Relaxed structures from a DFT study of Cl at the Σ13 (510)[001] symmetric tilt grain boundary in fcc Cu

They can include metastable forms and reference structures, such as a clean host or a free molecule. Learned potentials proposed many of the starting structures, and made any amorphous part.

A bicrystal and its third vector (ClCu203), relaxed in r2SCAN:
204
Lattice="10.727 0 0.0013 0 9.1162 -0.009 0.003 -0.0241 24.435" pbc="T T T"
Cu 2.687 0.595 0.002
Cu 6.263 0.594 0.002
Cu 9.838 0.596 0.003
Cu 4.474 4.279 0.002
Cu 8.051 4.278 -0.001
Cu 2.687 6.116 0.006
Cu 6.264 6.119 0
Cu 9.838 6.115 0.006
Cu 0.899 7.952 0.004
Cu 4.474 7.954 0.002
Cu 8.052 7.953 0.003
Cu 2.68 2.714 1.155
Cu 6.262 2.707 1.159
Cu 9.837 2.714 1.156
Cu 0.898 0.912 1.519
Cu 4.474 0.91 1.517
Cu 8.05 0.909 1.52
Cu 2.685 8.115 1.772
Cu 6.262 8.113 1.773
Cu 9.838 8.116 1.775
Cu 0.897 6.388 1.909
Cu 4.474 6.387 1.905
Cu 8.05 6.388 1.907
Cu 6.262 4.799 2.247
Cu 2.686 4.8 2.256
Cu 9.835 4.8 2.257
Cu 0.895 3.074 2.756
Cu 4.472 3.07 2.75
Cu 8.048 3.071 2.754
Cu 2.689 1.211 3.158
Cu 6.261 1.207 3.158
Cu 9.835 1.212 3.16
Cu 0.897 8.516 3.489
Cu 4.475 8.511 3.489
Cu 8.047 8.511 3.493
Cu 2.687 6.782 3.811
Cu 6.261 6.781 3.816
Cu 9.833 6.782 3.816
Cu 0.898 5.112 4.127
Cu 4.478 5.109 4.12
Cu 8.044 5.11 4.123
Cu 2.686 3.375 4.463
Cu 6.259 3.372 4.46
Cu 9.833 3.377 4.467
Cu 0.898 1.589 4.835
Cu 4.478 1.582 4.838
Cu 8.043 1.583 4.839
Cu 2.691 8.914 5.216
Cu 6.259 8.913 5.223
Cu 9.83 8.914 5.217
Cu 0.897 7.167 5.587
Cu 4.475 7.159 5.601
Cu 8.043 7.158 5.607
Cu 2.693 5.42 5.927
Cu 6.261 5.415 5.939
Cu 9.828 5.42 5.936
Cu 0.897 3.692 6.241
Cu 4.474 3.684 6.238
Cu 8.041 3.686 6.242
Cu 2.692 1.95 6.568
Cu 6.258 1.952 6.58
Cu 9.83 1.954 6.566
Cu 0.899 0.212 6.928
Cu 8.038 0.201 6.95
Cu 4.477 0.197 6.951
Cu 2.684 7.541 7.32
Cu 6.255 7.523 7.338
Cu 9.837 7.546 7.319
Cu 4.483 5.732 7.706
Cu 8.03 5.73 7.719
Cu 0.9 5.759 7.679
Cu 2.708 3.999 8.048
Cu 6.247 3.99 8.065
Cu 9.823 3.999 8.062
Cu 0.902 2.305 8.349
Cu 4.475 2.318 8.38
Cu 8.04 2.322 8.376
Cu 2.697 0.602 8.677
Cu 6.258 0.586 8.691
Cu 9.827 0.607 8.663
Cu 0.905 7.948 9.01
Cu 4.479 7.888 9.024
Cu 8.032 7.899 9.021
Cu 9.814 6.122 9.349
Cu 2.684 6.101 9.372
Cu 6.239 6.026 9.45
Cu 0.953 4.256 9.764
Cu 4.444 4.306 9.943
Cu 8.037 4.299 9.927
Cu 2.697 2.688 10.322
Cu 6.248 2.71 10.295
Cu 9.837 2.69 10.29
Cu 0.901 0.985 10.426
Cu 4.494 0.973 10.429
Cu 8.024 0.988 10.43
Cu 2.709 8.253 10.644
Cu 9.806 8.298 10.632
Cu 6.256 8.186 10.68
Cu 8.02 6.394 11.042
Cu 4.411 6.382 11.058
Cl 0.44 5.794 11.36
Cu 6.259 4.795 12.052
Cu 2.708 1.111 12.23
Cu 6.258 1.101 12.226
Cu 9.83 1.13 12.23
Cu 4.526 2.905 12.228
Cu 7.994 2.906 12.222
Cu 0.906 8.485 12.181
Cu 4.474 8.474 12.217
Cu 8.052 8.482 12.219
Cu 0.922 2.87 12.273
Cu 2.878 4.671 12.603
Cu 9.664 4.615 12.721
Cu 4.553 6.365 13.394
Cu 7.961 6.362 13.393
Cu 0.971 6.414 13.469
Cu 2.703 8.169 13.758
Cu 6.263 8.177 13.769
Cu 9.84 8.171 13.754
Cu 0.909 0.906 14.024
Cu 4.483 0.925 14.028
Cu 8.045 0.926 14.029
Cu 2.704 2.642 14.184
Cu 6.263 2.634 14.175
Cu 9.838 2.622 14.211
Cu 0.916 4.252 14.542
Cu 4.519 4.259 14.536
Cu 8.015 4.259 14.55
Cu 2.742 5.989 15.011
Cu 9.818 6.002 14.994
Cu 6.259 6.018 15.071
Cu 4.486 7.85 15.427
Cu 8.054 7.846 15.418
Cu 0.907 7.854 15.421
Cu 2.701 0.539 15.759
Cu 6.269 0.535 15.768
Cu 9.838 0.535 15.759
Cu 0.909 2.254 16.081
Cu 4.486 2.266 16.082
Cu 8.052 2.262 16.086
Cu 2.701 3.943 16.393
Cu 6.27 3.941 16.392
Cu 9.845 3.951 16.386
Cu 0.909 5.685 16.71
Cu 8.058 5.685 16.744
Cu 4.481 5.681 16.754
Cu 2.696 7.47 17.106
Cu 6.271 7.482 17.127
Cu 9.844 7.468 17.103
Cu 0.907 0.134 17.488
Cu 4.481 0.142 17.497
Cu 8.059 0.138 17.495
Cu 2.695 1.895 17.869
Cu 6.269 1.894 17.874
Cu 9.846 1.898 17.864
Cu 0.908 3.635 18.188
Cu 4.486 3.63 18.208
Cu 8.058 3.633 18.203
Cu 2.689 5.364 18.504
Cu 6.271 5.363 18.512
Cu 9.85 5.365 18.501
Cu 0.906 7.101 18.834
Cu 4.48 7.105 18.846
Cu 8.061 7.103 18.845
Cu 2.692 8.856 19.216
Cu 6.271 8.859 19.224
Cu 9.848 8.857 19.213
Cu 0.906 1.528 19.593
Cu 4.481 1.526 19.601
Cu 8.06 1.527 19.598
Cu 2.692 3.322 19.976
Cu 6.273 3.321 19.981
Cu 9.849 3.322 19.975
Cu 0.906 5.053 20.317
Cu 4.478 5.057 20.321
Cu 8.062 5.057 20.32
Cu 2.691 6.728 20.624
Cu 6.271 6.727 20.626
Cu 9.849 6.729 20.623
Cu 0.906 8.456 20.943
Cu 4.48 8.457 20.948
Cu 8.06 8.457 20.947
Cu 2.694 1.154 21.277
Cu 6.271 1.156 21.28
Cu 9.846 1.154 21.277
Cu 0.908 3.013 21.683
Cu 4.483 3.015 21.681
Cu 8.059 3.017 21.685
Cu 2.693 4.748 22.188
Cu 6.27 4.746 22.185
Cu 9.847 4.748 22.188
Cu 0.906 6.336 22.533
Cu 4.482 6.335 22.537
Cu 8.058 6.336 22.536
Cu 2.692 8.061 22.667
Cu 6.27 8.063 22.666
Cu 9.847 8.062 22.667
Cu 0.906 0.852 22.916
Cu 4.482 0.854 22.917
Cu 8.057 0.854 22.917
Cu 2.699 2.655 23.276
Cu 6.27 2.657 23.28
Cu 9.846 2.656 23.277
Cu 0.903 4.255 24.406
